Relaxed point defects in NbO3BeLi (P3m1)

Each is one defect in a periodic cell, named by the atoms that it adds and removes. Nearby atoms may have rearranged, and its site needn't be the most stable one. Unless it was free, the lattice is the bulk crystal's, which may come from another functional.

Be in place of one O atom (Be17Li16Nb16O47, charge -1, atomic moments summing to 0.8 μB), loosely relaxed in r2SCAN:
96
Lattice="0 -9.8591 0 -5.6922 -4.9296 -7.4879 5.6922 -4.9296 -7.4879" pbc="T T T"
Nb 0.004 -13.143 -14.953
Nb 0 -18.08 -14.947
O 0 -14.785 -13.618
O 0.002 -9.859 -13.604
Be -1.424 -17.238 -12.007
Be 1.42 -17.24 -12.004
Be -0.001 -14.792 -11.999
Be -1.439 -12.329 -12.005
Be 1.433 -12.332 -12.004
Be -0.003 -9.86 -11.962
O -1.429 -15.609 -11.465
O 1.426 -15.609 -11.465
O -0.002 -13.164 -11.468
O -1.436 -10.685 -11.46
O -0.004 -8.208 -11.458
O 1.419 -10.683 -11.447
Li 0.003 -16.472 -10.058
Li -2.884 -16.377 -10.077
Li 2.893 -16.368 -10.077
Li -1.465 -14.036 -10.068
Li 1.461 -14.022 -10.07
Li -2.818 -11.491 -10.061
Li 2.828 -11.494 -10.071
Li -1.76 -8.85 -10.067
Li -0.03 -11.88 -10.04
Li 1.732 -8.828 -10.037
Be -0.028 -9.848 -9.118
O -1.47 -12.419 -8.852
O 1.455 -12.382 -8.857
O -2.917 -9.869 -8.86
O 2.918 -9.85 -8.86
O -1.45 -7.336 -8.861
O 1.489 -7.311 -8.855
O -2.864 -14.8 -8.832
O 0.002 -14.791 -8.838
O 2.871 -14.78 -8.832
O -4.282 -12.335 -8.829
O 4.281 -12.328 -8.832
O -4.27 -7.395 -8.839
O 4.289 -7.383 -8.843
Nb -2.857 -13.165 -7.459
Nb -0.012 -13.149 -7.468
Nb 2.848 -13.14 -7.466
Nb -4.273 -10.68 -7.464
Nb -1.439 -10.725 -7.506
Nb 1.439 -10.679 -7.529
Nb 4.272 -10.674 -7.467
Nb -2.832 -8.228 -7.476
Nb 0.038 -8.186 -7.512
Nb 2.857 -8.199 -7.469
Nb -4.274 -5.757 -7.46
Nb -1.427 -5.755 -7.463
Nb 1.438 -5.737 -7.463
Nb 4.28 -5.749 -7.46
O 0.008 -9.861 -6.184
O -1.421 -12.37 -6.127
O -4.274 -12.323 -6.126
O 1.412 -12.342 -6.138
O 4.271 -12.319 -6.13
O -2.868 -9.836 -6.138
O 2.864 -9.838 -6.138
O -4.263 -7.398 -6.131
O -1.451 -7.394 -6.136
O 1.466 -7.372 -6.128
O 4.282 -7.388 -6.125
O -2.856 -4.944 -6.122
O 0.001 -4.935 -6.13
O 2.855 -4.921 -6.128
Be 0.002 -9.857 -4.566
Be -1.42 -12.328 -4.525
Be 1.414 -12.323 -4.533
Be -2.843 -9.853 -4.538
Be 2.839 -9.852 -4.537
Be -1.425 -7.396 -4.532
Be 1.425 -7.391 -4.523
Be -2.843 -4.939 -4.51
Be -0.003 -4.936 -4.521
Be 2.834 -4.94 -4.52
O -1.421 -10.678 -3.994
O 1.419 -10.678 -3.99
O -2.846 -8.218 -3.972
O 0 -8.216 -3.991
O 2.843 -8.219 -3.973
O -1.423 -5.751 -3.975
O 1.417 -5.748 -3.975
O -2.837 -3.28 -3.978
O -0.002 -3.291 -3.966
O 2.829 -3.277 -3.984
Li 0.005 -11.487 -2.598
Li -1.407 -9.022 -2.6
Li 1.412 -9.024 -2.597
Li 0 -6.582 -2.588
Li -1.366 -4.109 -2.585
Li 1.36 -4.117 -2.588
O 0.004 -9.859 -1.345
O 0.001 -4.93 -1.346

Be in place of one O atom (Be17Li16Nb16O47, charge -3, atomic moments summing to 0.7 μB), loosely relaxed in r2SCAN:
96
Lattice="0 -9.8591 0 -5.6922 -4.9296 -7.4879 5.6922 -4.9296 -7.4879" pbc="T T T"
Nb -0.001 -13.149 -14.962
Nb 0.001 -18.081 -14.949
O 0 -14.783 -13.609
O 0 -9.864 -13.601
Be -1.412 -17.242 -12.011
Be 1.41 -17.242 -12.012
Be -0.001 -14.787 -11.996
Be -1.443 -12.324 -12.013
Be 1.441 -12.325 -12.015
Be -0.001 -9.864 -11.925
O -1.427 -15.605 -11.463
O 1.424 -15.605 -11.463
O -0.001 -13.155 -11.466
O -1.464 -10.708 -11.507
O 1.462 -10.708 -11.51
O -0.001 -8.173 -11.508
Li -2.866 -16.395 -10.068
Li 2.867 -16.397 -10.068
Li -1.447 -14.006 -10.058
Li 1.449 -14.007 -10.058
Li -2.785 -11.471 -10.051
Li 2.787 -11.473 -10.053
Li 0.001 -11.778 -10.033
Li -1.662 -8.899 -10.033
Li 1.663 -8.9 -10.032
Li 0.002 -6.639 -10.045
Be 0 -9.856 -9.014
O -2.872 -14.792 -8.851
O 0.001 -14.779 -8.851
O 2.873 -14.791 -8.854
O -1.471 -12.4 -8.873
O 1.473 -12.4 -8.873
O -2.935 -9.858 -8.874
O 2.936 -9.859 -8.876
O -4.279 -7.39 -8.853
O 4.281 -7.39 -8.855
O -1.467 -7.315 -8.875
O 1.47 -7.315 -8.876
O -4.287 -12.335 -8.844
O 4.29 -12.336 -8.844
Nb -2.854 -13.152 -7.471
Nb 2.854 -13.152 -7.471
Nb -0.002 -13.124 -7.47
Nb -4.28 -10.682 -7.47
Nb -1.433 -10.686 -7.511
Nb 1.432 -10.684 -7.512
Nb 4.28 -10.683 -7.472
Nb -2.832 -8.219 -7.474
Nb 0.001 -8.195 -7.51
Nb 2.832 -8.218 -7.474
Nb -4.272 -5.757 -7.464
Nb 4.27 -5.758 -7.465
Nb -1.429 -5.739 -7.47
Nb 1.431 -5.741 -7.471
O 0 -9.854 -6.157
O -1.424 -12.369 -6.116
O 1.423 -12.37 -6.116
O -4.27 -12.323 -6.131
O 4.273 -12.323 -6.131
O -2.886 -9.832 -6.121
O 2.888 -9.832 -6.12
O -4.274 -7.403 -6.135
O -1.464 -7.368 -6.116
O 1.467 -7.368 -6.114
O 4.274 -7.402 -6.132
O -2.852 -4.929 -6.129
O 0.002 -4.924 -6.128
O 2.853 -4.929 -6.127
Be -0.001 -9.859 -4.559
Be -1.427 -12.331 -4.53
Be 1.425 -12.331 -4.53
Be -2.849 -9.854 -4.534
Be 2.847 -9.853 -4.535
Be -1.428 -7.389 -4.526
Be 1.427 -7.388 -4.526
Be -2.844 -4.948 -4.524
Be -0.001 -4.932 -4.524
Be 2.842 -4.948 -4.524
O -1.423 -10.682 -3.983
O 1.421 -10.682 -3.983
O -2.842 -8.222 -3.969
O -0.001 -8.215 -3.978
O 2.84 -8.223 -3.967
O -1.415 -5.746 -3.976
O 1.412 -5.745 -3.974
O -2.846 -3.285 -3.976
O -0.001 -3.291 -3.959
O 2.844 -3.285 -3.975
Li 0 -11.498 -2.595
Li -1.419 -9.025 -2.593
Li 1.42 -9.023 -2.594
Li 0.001 -6.576 -2.583
Li -1.385 -4.116 -2.579
Li 1.387 -4.116 -2.581
O 0.001 -9.863 -1.354
O 0.001 -4.929 -1.368

Be in place of one O atom (Be17Li16Nb16O47, charge +3, atomic moments summing to 0.5 μB), loosely relaxed in r2SCAN:
96
Lattice="0 -9.8591 0 -5.6922 -4.9296 -7.4879 5.6922 -4.9296 -7.4879" pbc="T T T"
Nb 0.006 -13.148 -14.943
O 0 -14.8 -13.625
O 0 -9.726 -13.5
Be 0.001 -18.077 -12.804
Be -1.869 -17.002 -12.031
Be 1.868 -17.001 -12.03
Be 0 -14.768 -12.011
Be -1.467 -12.413 -11.995
Be 1.466 -12.412 -11.994
Be -0.001 -10.382 -12.027
O -1.476 -15.59 -11.454
O 1.474 -15.59 -11.453
O -0.001 -13.185 -11.464
O -1.424 -10.75 -11.452
O 1.422 -10.75 -11.452
Li -1.444 -13.976 -10.058
Li 1.445 -13.977 -10.058
Li -2.86 -11.527 -10.082
Li 2.863 -11.527 -10.082
Li -2.916 -16.396 -9.998
Li 2.919 -16.395 -9.998
Li -0.001 -16.334 -10.022
Li 0.001 -11.588 -9.992
Li -1.518 -9.097 -10.025
Li 1.522 -9.095 -10.025
O -4.251 -12.315 -8.873
O 4.254 -12.316 -8.874
O -2.859 -14.784 -8.824
O 0.001 -14.78 -8.824
O 2.861 -14.783 -8.824
O -1.43 -12.335 -8.813
O 1.432 -12.334 -8.815
O -2.861 -9.865 -8.822
O 0.003 -9.859 -8.849
O 2.864 -9.866 -8.82
O -4.278 -7.388 -8.812
O -1.426 -7.394 -8.846
O 1.429 -7.393 -8.847
O 4.282 -7.389 -8.809
Nb -2.853 -13.151 -7.461
Nb 0.001 -13.145 -7.458
Nb 2.848 -13.149 -7.461
Nb -4.277 -10.68 -7.465
Nb -1.424 -10.679 -7.468
Nb 1.423 -10.683 -7.468
Nb 4.277 -10.686 -7.465
Nb -2.855 -8.216 -7.466
Nb -0.001 -8.216 -7.484
Nb 2.846 -8.211 -7.465
Nb -4.271 -5.748 -7.454
Nb -1.43 -5.747 -7.47
Nb 1.428 -5.748 -7.469
Nb 4.269 -5.746 -7.455
O 0.002 -9.853 -6.15
O -1.423 -7.391 -6.151
O 1.423 -7.39 -6.15
O -1.431 -12.321 -6.135
O 1.432 -12.321 -6.134
O -2.848 -9.865 -6.138
O 2.852 -9.865 -6.139
O -4.272 -7.392 -6.129
O 4.276 -7.393 -6.13
O -2.852 -4.926 -6.135
O 0 -4.93 -6.146
O 2.853 -4.926 -6.135
O -4.384 -12.391 -6.018
O 4.385 -12.392 -6.018
Be -1.34 -12.302 -4.509
Be 1.339 -12.302 -4.508
Be -2.774 -9.797 -4.514
Be 0 -9.835 -4.525
Be 2.773 -9.797 -4.514
Be -1.402 -7.383 -4.526
Be 1.4 -7.383 -4.525
Be -2.798 -4.952 -4.528
Be 2.796 -4.952 -4.528
Be -0.001 -4.927 -4.526
O -1.409 -10.668 -3.985
O 1.407 -10.668 -3.986
O -2.826 -8.222 -3.981
O -0.001 -8.199 -3.99
O 2.824 -8.222 -3.982
O -1.424 -5.738 -3.986
O 1.421 -5.738 -3.987
O -2.797 -3.258 -3.964
O -0.001 -3.272 -3.976
O 2.795 -3.258 -3.965
Li 0.001 -11.475 -2.58
Li -1.416 -9.028 -2.622
Li 1.418 -9.028 -2.621
Li 0.001 -6.542 -2.63
Li -1.394 -4.098 -2.588
Li 1.395 -4.099 -2.588
O 0.001 -9.881 -1.379
O 0 -4.93 -1.337
Nb 0 -8.215 -0.12

Nb in place of one Li atom (Be16Li15Nb17O48, charge +2, atomic moments summing to 1.8 μB), loosely relaxed in r2SCAN:
96
Lattice="0 -9.8591 0 -5.6922 -4.9296 -7.4879 5.6922 -4.9296 -7.4879" pbc="T T T"
Nb -0.001 -18.08 -14.96
Nb 0.002 -13.145 -14.956
O 0.008 -14.789 -13.624
O -0.002 -9.866 -13.644
Be 1.423 -17.123 -12.075
Be -0.098 -9.949 -12.081
Be -1.491 -17.218 -12.011
Be -0.016 -14.773 -12.007
Be 1.426 -12.39 -12.02
Be -1.445 -12.348 -12.004
O -1.425 -15.616 -11.457
O 1.424 -15.606 -11.468
O 0 -13.157 -11.463
O -1.432 -10.696 -11.47
O 1.43 -10.716 -11.528
O -0.005 -8.236 -11.478
Li -2.87 -16.415 -10.066
Li -0.068 -16.316 -10.071
Li 2.917 -16.318 -10.069
Li -1.452 -13.968 -10.073
Li 1.426 -13.978 -10.065
Li -0.059 -11.632 -10.08
Li 2.91 -11.636 -10.082
Li -2.864 -11.518 -10.076
Li -1.583 -9.033 -10.086
Nb 1.426 -9.043 -10.125
O -2.839 -14.792 -8.835
O 0.007 -14.779 -8.821
O 2.844 -14.78 -8.819
O -4.268 -12.325 -8.83
O -1.422 -12.326 -8.822
O 1.427 -12.316 -8.819
O 4.274 -12.326 -8.822
O -2.845 -9.864 -8.825
O -0.034 -9.879 -8.838
O 2.882 -9.882 -8.841
O -4.267 -7.401 -8.834
O -1.408 -7.404 -8.832
O 4.26 -7.403 -8.83
O 1.429 -7.335 -8.806
Nb -2.845 -13.149 -7.474
Nb 0.001 -13.144 -7.458
Nb 2.854 -13.146 -7.457
Nb -4.266 -10.678 -7.472
Nb -1.435 -10.684 -7.453
Nb 4.285 -10.685 -7.454
Nb -2.846 -8.213 -7.467
Nb -4.265 -5.756 -7.481
Nb -1.418 -5.756 -7.473
Nb 4.273 -5.752 -7.472
Nb 1.424 -10.695 -7.432
Nb -0.011 -8.203 -7.443
Nb 2.866 -8.208 -7.436
Nb 1.421 -5.732 -7.446
O -2.836 -4.939 -6.16
O -4.269 -12.321 -6.147
O -1.426 -12.327 -6.129
O 1.426 -12.332 -6.122
O 4.275 -12.325 -6.13
O -2.849 -9.859 -6.136
O -0.005 -9.859 -6.123
O 2.855 -9.861 -6.123
O -4.266 -7.398 -6.143
O -1.428 -7.392 -6.133
O 1.426 -7.388 -6.123
O 4.28 -7.389 -6.131
O -0.006 -4.924 -6.134
O 2.855 -4.926 -6.134
Be -2.746 -5.023 -4.596
Be -1.351 -12.289 -4.523
Be 1.425 -12.319 -4.499
Be 0.014 -9.854 -4.501
Be 2.835 -9.855 -4.501
Be -2.827 -9.845 -4.519
Be -1.397 -7.419 -4.517
Be 1.425 -7.4 -4.503
Be 0.025 -4.942 -4.52
Be 2.822 -4.941 -4.521
O -1.418 -10.689 -3.97
O 1.424 -10.683 -3.967
O -2.842 -8.23 -3.975
O 0.004 -8.221 -3.969
O 2.846 -8.22 -3.968
O -1.409 -5.769 -3.983
O 1.425 -5.75 -3.973
O -2.841 -3.315 -3.995
O 0.002 -3.285 -3.969
O 2.847 -3.285 -3.969
Li 0.028 -11.485 -2.578
Li -1.389 -9.041 -2.585
Li 1.426 -9.036 -2.586
Li 0.021 -6.588 -2.589
Li -1.259 -4.1 -2.597
Li 1.425 -4.108 -2.587
O 0 -9.862 -1.347
O 0.005 -4.934 -1.337

Nb in place of one Li atom (Be16Li15Nb17O48, charge +4), loosely relaxed in r2SCAN:
96
Lattice="0 -9.8591 0 -5.6922 -4.9296 -7.4879 5.6922 -4.9296 -7.4879" pbc="T T T"
Nb 0.001 -18.082 -14.938
Nb 0.004 -13.147 -14.949
O -0.006 -14.789 -13.63
O -0.006 -9.863 -13.614
Be 1.425 -17.118 -12.054
Be -0.132 -9.937 -12.057
Be -1.598 -17.157 -12.028
Be -0.024 -14.781 -12.014
Be 1.424 -12.51 -12.031
Be -1.464 -12.349 -12.015
O -1.442 -15.611 -11.466
O 1.425 -15.604 -11.469
O 0.002 -13.165 -11.47
O -1.442 -10.695 -11.474
O 1.427 -10.621 -11.364
O 0.06 -8.261 -11.355
Li -2.899 -16.392 -10.051
Li -0.129 -16.288 -10.1
Li 2.982 -16.286 -10.099
Li -1.483 -13.969 -10.074
Li 1.427 -14.011 -10.067
Li -0.086 -11.697 -10.103
Li 2.938 -11.695 -10.103
Li -2.878 -11.519 -10.08
Li -1.621 -9.016 -10.105
Nb 1.426 -9.045 -10.03
O -0.051 -9.897 -8.912
O 2.899 -9.898 -8.908
O 1.428 -7.345 -8.91
O -2.846 -14.789 -8.803
O 0 -14.785 -8.821
O 2.853 -14.784 -8.818
O -4.268 -12.327 -8.803
O -1.427 -12.333 -8.81
O 1.425 -12.324 -8.828
O 4.28 -12.332 -8.81
O -2.85 -9.864 -8.818
O -4.266 -7.395 -8.806
O -1.418 -7.4 -8.829
O 4.271 -7.401 -8.829
Nb 0.004 -13.157 -7.464
Nb 2.845 -13.151 -7.464
Nb -4.265 -10.676 -7.459
Nb -1.435 -10.689 -7.468
Nb 1.426 -10.696 -7.469
Nb 4.284 -10.689 -7.465
Nb -2.846 -8.214 -7.462
Nb -0.006 -8.219 -7.471
Nb 2.855 -8.213 -7.472
Nb -1.42 -5.754 -7.468
Nb 4.275 -5.757 -7.466
Nb 1.424 -5.737 -7.476
Nb -2.845 -13.143 -7.45
Nb -4.27 -5.749 -7.448
O 1.426 -7.4 -6.154
O 2.842 -4.938 -6.151
O -4.269 -12.321 -6.124
O -1.413 -12.32 -6.124
O 1.425 -12.323 -6.141
O 4.265 -12.321 -6.123
O -2.833 -9.859 -6.142
O 0.011 -9.858 -6.147
O 2.841 -9.856 -6.148
O -4.267 -7.397 -6.126
O -1.413 -7.4 -6.146
O 4.265 -7.401 -6.145
O -2.835 -4.936 -6.129
O 0.01 -4.937 -6.149
Be -2.715 -5.007 -4.573
Be 1.426 -12.309 -4.507
Be -1.24 -12.224 -4.542
Be -2.818 -9.85 -4.526
Be 0.034 -9.836 -4.511
Be 2.816 -9.837 -4.512
Be -1.379 -7.418 -4.527
Be 1.424 -7.4 -4.516
Be 0.039 -4.952 -4.531
Be 2.809 -4.952 -4.532
O -1.4 -10.681 -3.977
O 1.425 -10.676 -3.977
O -2.845 -8.235 -3.982
O 0.007 -8.217 -3.982
O 2.842 -8.217 -3.981
O -1.402 -5.765 -3.987
O 1.424 -5.751 -3.984
O 0.014 -3.275 -3.979
O 2.836 -3.276 -3.979
O -2.908 -3.335 -3.872
Li 0.059 -11.462 -2.564
Li -1.357 -9.038 -2.586
Li 1.426 -9.02 -2.576
Li 0.036 -6.588 -2.592
Li -1.22 -4.087 -2.617
Li 1.425 -4.106 -2.589
O 0.005 -9.86 -1.316
O 0.009 -4.935 -1.328

Nb in place of one Li atom (Be16Li15Nb17O48, charge -2), loosely relaxed in r2SCAN:
96
Lattice="0 -9.8591 0 -5.6922 -4.9296 -7.4879 5.6922 -4.9296 -7.4879" pbc="T T T"
Nb 0.007 -18.091 -14.935
Nb -0.005 -13.15 -14.949
O 0.006 -14.791 -13.594
O 0.005 -9.869 -13.595
Be -1.453 -17.239 -11.987
Be 1.424 -17.2 -12.008
Be -0.002 -14.771 -11.999
Be 1.426 -12.36 -11.992
Be -1.436 -12.329 -12.034
Be -0.053 -9.897 -12.01
O -1.432 -15.602 -11.46
O 1.424 -15.598 -11.47
O -1.439 -10.687 -11.46
O 1.427 -10.704 -11.451
O -0.005 -8.209 -11.454
O 0.001 -13.155 -11.44
Li -2.864 -16.418 -10.06
Li -0.061 -16.307 -10.068
Li 2.908 -16.314 -10.068
Li -1.457 -13.967 -10.06
Li -0.078 -11.62 -10.068
Li 2.933 -11.631 -10.066
Li -2.864 -11.518 -10.061
Li -1.557 -9.05 -10.07
Li 1.427 -13.966 -10.034
Nb 1.428 -9.042 -9.845
O -0.232 -9.995 -8.97
O 3.094 -10.016 -8.991
O 1.418 -7.114 -8.983
O 1.427 -12.329 -8.871
O -1.433 -7.385 -8.884
O 4.28 -7.392 -8.88
O -2.859 -14.794 -8.837
O -0.012 -14.74 -8.834
O 2.865 -14.746 -8.838
O -1.462 -12.352 -8.831
O 4.317 -12.36 -8.828
O -4.264 -12.34 -8.82
O -2.884 -9.88 -8.83
O -4.268 -7.395 -8.842
Nb 1.421 -10.625 -7.59
Nb 0.039 -8.241 -7.596
Nb 2.789 -8.249 -7.608
Nb -1.429 -10.686 -7.453
Nb 4.286 -10.687 -7.457
Nb -2.841 -8.217 -7.46
Nb -4.271 -5.767 -7.454
Nb -1.418 -5.751 -7.461
Nb 4.268 -5.759 -7.461
Nb 1.426 -5.732 -7.465
Nb -2.845 -13.16 -7.449
Nb 0.003 -13.126 -7.447
Nb 2.849 -13.135 -7.448
Nb -4.269 -10.693 -7.447
O 0.016 -9.845 -6.163
O 2.829 -9.846 -6.172
O 1.422 -7.41 -6.175
O 1.428 -12.394 -6.089
O -4.264 -12.336 -6.11
O -1.431 -12.325 -6.094
O 4.284 -12.328 -6.095
O -2.845 -9.861 -6.107
O -4.266 -7.404 -6.108
O -1.488 -7.356 -6.103
O 4.339 -7.362 -6.106
O -2.847 -4.939 -6.108
O 0.005 -4.927 -6.109
O 2.849 -4.932 -6.108
Be 0.02 -9.852 -4.552
Be 2.829 -9.851 -4.557
Be 1.426 -7.412 -4.561
Be -1.391 -12.311 -4.497
Be 1.424 -12.334 -4.523
Be -2.841 -9.842 -4.511
Be -1.406 -7.398 -4.543
Be -2.787 -4.973 -4.522
Be 0.018 -4.945 -4.516
Be 2.833 -4.945 -4.515
O -1.414 -10.675 -3.969
O 1.425 -10.677 -3.984
O -2.843 -8.227 -3.952
O 0.01 -8.221 -3.99
O 2.84 -8.221 -3.992
O -1.398 -5.76 -3.976
O 1.426 -5.764 -3.976
O -2.831 -3.283 -3.962
O 0.002 -3.292 -3.944
O 2.849 -3.293 -3.946
Li 0.018 -11.493 -2.57
Li -1.385 -9.043 -2.572
Li 1.425 -9.045 -2.587
Li 0.024 -6.588 -2.572
Li -1.282 -4.125 -2.581
Li 1.426 -4.104 -2.561
O 0.013 -9.866 -1.349
O 0.048 -4.952 -1.345

Nb in place of one Li atom (Be16Li15Nb17O48, charge +3, atomic moments summing to 0.9 μB), loosely relaxed in r2SCAN:
96
Lattice="0 -9.8591 0 -5.6922 -4.9296 -7.4879 5.6922 -4.9296 -7.4879" pbc="T T T"
Nb 0 -13.145 -14.953
Nb -0.003 -18.075 -14.949
O -0.005 -14.788 -13.628
O -0.004 -9.863 -13.627
Be 1.473 -17.111 -12.075
Be -0.105 -9.983 -12.075
Be -1.584 -17.163 -12.03
Be -0.015 -14.776 -12.013
Be -1.455 -12.356 -12.008
Be 1.426 -12.434 -12.019
O -1.434 -15.616 -11.462
O 1.431 -15.604 -11.469
O 0 -13.162 -11.465
O -1.432 -10.699 -11.472
O 1.437 -10.687 -11.456
O 0.081 -8.266 -11.383
Li -2.889 -16.403 -10.051
Li -0.101 -16.298 -10.084
Li 2.953 -16.299 -10.08
Li -1.469 -13.968 -10.07
Li 1.425 -13.994 -10.067
Li -0.077 -11.665 -10.081
Li 2.933 -11.684 -10.097
Li -2.871 -11.518 -10.075
Nb 1.439 -9.054 -10.094
Li -1.593 -9.028 -10.086
O -0.04 -9.89 -8.864
O 2.876 -9.886 -8.898
O 1.426 -7.349 -8.866
O -2.846 -14.789 -8.821
O 0.003 -14.783 -8.823
O 2.847 -14.783 -8.819
O -4.271 -12.326 -8.817
O -1.426 -12.327 -8.816
O 1.424 -12.319 -8.823
O 4.274 -12.327 -8.815
O -2.848 -9.863 -8.82
O -4.27 -7.398 -8.82
O -1.412 -7.404 -8.831
O 4.262 -7.402 -8.828
Nb -2.845 -13.144 -7.463
Nb 0 -13.148 -7.459
Nb 2.845 -13.148 -7.461
Nb -4.268 -10.679 -7.466
Nb -1.435 -10.683 -7.46
Nb 1.415 -10.694 -7.451
Nb 4.278 -10.682 -7.464
Nb -2.848 -8.212 -7.464
Nb -0.015 -8.212 -7.452
Nb 2.85 -8.212 -7.457
Nb -4.267 -5.755 -7.464
Nb -1.421 -5.756 -7.473
Nb 4.268 -5.756 -7.469
Nb 1.419 -5.74 -7.464
O -4.27 -12.321 -6.139
O -1.421 -12.322 -6.128
O 1.424 -12.326 -6.129
O 4.267 -12.321 -6.123
O -2.844 -9.858 -6.138
O 0 -9.858 -6.13
O 2.843 -9.859 -6.133
O -4.27 -7.397 -6.133
O -1.421 -7.395 -6.136
O 1.422 -7.394 -6.135
O 4.268 -7.398 -6.137
O -2.836 -4.936 -6.148
O 0.003 -4.931 -6.141
O 2.845 -4.933 -6.141
Be -2.716 -5.007 -4.592
Be -1.319 -12.268 -4.525
Be 1.413 -12.312 -4.502
Be -2.82 -9.84 -4.521
Be 0.019 -9.847 -4.503
Be 2.818 -9.843 -4.505
Be -1.385 -7.417 -4.522
Be 1.423 -7.4 -4.508
Be 0.036 -4.945 -4.526
Be 2.818 -4.948 -4.526
O -1.411 -10.681 -3.971
O 1.423 -10.679 -3.97
O -2.842 -8.228 -3.976
O 0.005 -8.218 -3.973
O 2.843 -8.22 -3.974
O -1.401 -5.763 -3.986
O 1.428 -5.749 -3.978
O -2.842 -3.305 -3.965
O 0.009 -3.28 -3.973
O 2.845 -3.279 -3.974
Li 0.04 -11.473 -2.572
Li -1.372 -9.042 -2.584
Li 1.423 -9.027 -2.579
Li 0.029 -6.587 -2.591
Li -1.23 -4.089 -2.611
Li 1.428 -4.107 -2.585
O 0 -9.86 -1.328
O 0.002 -4.934 -1.334

Nb in place of one Li atom (Be16Li15Nb17O48, charge +1, atomic moments summing to 2.7 μB), loosely relaxed in r2SCAN:
96
Lattice="0 -9.8591 0 -5.6922 -4.9296 -7.4879 5.6922 -4.9296 -7.4879" pbc="T T T"
Nb 0.004 -18.08 -14.964
Nb 0.004 -13.148 -14.956
O 0.012 -14.79 -13.617
O -0.004 -9.87 -13.648
Be 1.424 -17.16 -12.071
Be -0.085 -9.914 -12.072
Be -1.463 -17.234 -12.01
Be -0.008 -14.777 -12.003
Be 1.425 -12.371 -12.019
Be -1.44 -12.342 -12.004
O -1.424 -15.61 -11.455
O 1.424 -15.606 -11.469
O -0.001 -13.153 -11.461
O -1.431 -10.689 -11.471
O 1.425 -10.721 -11.54
O -0.027 -8.201 -11.54
Li -2.858 -16.427 -10.071
Li -0.051 -16.336 -10.078
Li 2.903 -16.337 -10.078
Li -1.444 -13.97 -10.072
Li 1.426 -13.969 -10.064
Li -0.057 -11.603 -10.078
Li 2.908 -11.603 -10.078
Li -2.858 -11.512 -10.073
Li -1.531 -9.042 -10.079
Nb 1.427 -9.043 -10.105
O -2.84 -14.797 -8.839
O 0.007 -14.779 -8.826
O 2.844 -14.781 -8.825
O -4.266 -12.327 -8.836
O -1.425 -12.328 -8.826
O 1.426 -12.312 -8.827
O 4.277 -12.328 -8.825
O -2.847 -9.868 -8.828
O -0.077 -9.912 -8.798
O 2.927 -9.915 -8.796
O -4.266 -7.402 -8.837
O -1.405 -7.408 -8.836
O 4.258 -7.408 -8.834
O 1.427 -7.302 -8.8
Nb -2.843 -13.152 -7.477
Nb 0.002 -13.143 -7.459
Nb 2.848 -13.145 -7.46
Nb -4.267 -10.681 -7.473
Nb -2.845 -8.221 -7.473
Nb -0.002 -8.219 -7.453
Nb 2.855 -8.219 -7.451
Nb -4.27 -5.756 -7.483
Nb -1.417 -5.759 -7.477
Nb 4.269 -5.758 -7.475
Nb -1.439 -10.69 -7.447
Nb 1.426 -10.689 -7.446
Nb 4.286 -10.691 -7.444
Nb 1.422 -5.728 -7.445
O -4.266 -12.323 -6.16
O -2.837 -4.943 -6.161
O -1.423 -12.33 -6.134
O 1.426 -12.326 -6.12
O 4.272 -12.331 -6.135
O -2.852 -9.861 -6.129
O -0.002 -9.862 -6.116
O 2.853 -9.862 -6.116
O -4.265 -7.402 -6.145
O -1.425 -7.395 -6.128
O 1.426 -7.391 -6.119
O 4.275 -7.395 -6.129
O -0.005 -4.923 -6.127
O 2.855 -4.924 -6.128
Be -2.757 -4.985 -4.583
Be -1.381 -12.305 -4.521
Be 1.424 -12.321 -4.499
Be 0.01 -9.858 -4.498
Be 2.84 -9.858 -4.498
Be -2.835 -9.847 -4.514
Be -1.403 -7.412 -4.515
Be 1.425 -7.399 -4.501
Be 0.021 -4.934 -4.514
Be 2.828 -4.934 -4.515
O -1.419 -10.681 -3.967
O 1.425 -10.682 -3.963
O -2.842 -8.224 -3.972
O 0.003 -8.218 -3.966
O 2.847 -8.217 -3.967
O -1.411 -5.76 -3.982
O 1.424 -5.749 -3.969
O -2.813 -3.276 -4.05
O 0.006 -3.286 -3.965
O 2.843 -3.287 -3.966
Li 0.018 -11.497 -2.583
Li -1.397 -9.041 -2.584
Li 1.426 -9.041 -2.586
Li 0.018 -6.583 -2.585
Li -1.309 -4.111 -2.591
Li 1.426 -4.107 -2.583
O -0.001 -9.866 -1.352
O 0.005 -4.937 -1.339
